Relaxed structures from a DFT study of a free-standing 0.47 nm thick (111) film of Al3Sc (Pm-3m); 2 atomic layers

They can include metastable forms, forms that only their symmetry keeps from distorting, and reference structures, such as a clean host or a free molecule. Many lattices were held, and may come from another functional.

A film (6 Al and 2 Sc atoms), relaxed in PBEsol:
8
Lattice="5.7793 0 0 2.8897 5.0051 0 0 0 17.4" pbc="T T F"
Al 5.793 1.748 7.466
Al 7.174 4.145 7.475
Al 4.399 4.155 7.46
Sc 2.902 1.68 7.55
Sc 0.01 0.011 9.79
Al 7.182 2.543 9.879
Al 4.41 2.552 9.864
Al 5.787 4.949 9.87

A film (6 Al and 2 Sc atoms), relaxed in PBEsol:
8
Lattice="5.7793 0 0 2.8897 5.0051 0 0 0 17.4" pbc="T T F"
Al 5.779 1.747 7.484
Al 4.403 4.131 7.484
Al 7.156 4.131 7.484
Sc 2.89 1.668 7.639
Sc 0 0 9.761
Al 4.403 2.542 9.916
Al 7.156 2.542 9.916
Al 5.779 4.926 9.916

A film (6 Al and 2 Sc atoms), relaxed in r2SCAN:
8
Lattice="5.7793 0 0 2.8897 5.0051 0 0 0 17.4" pbc="T T F"
Sc 2.89 1.668 7.507
Al 5.779 1.712 7.481
Al 4.372 4.149 7.481
Al 7.187 4.149 7.481
Sc 0 0 9.893
Al 4.372 2.524 9.919
Al 7.187 2.524 9.919
Al 5.779 4.962 9.919
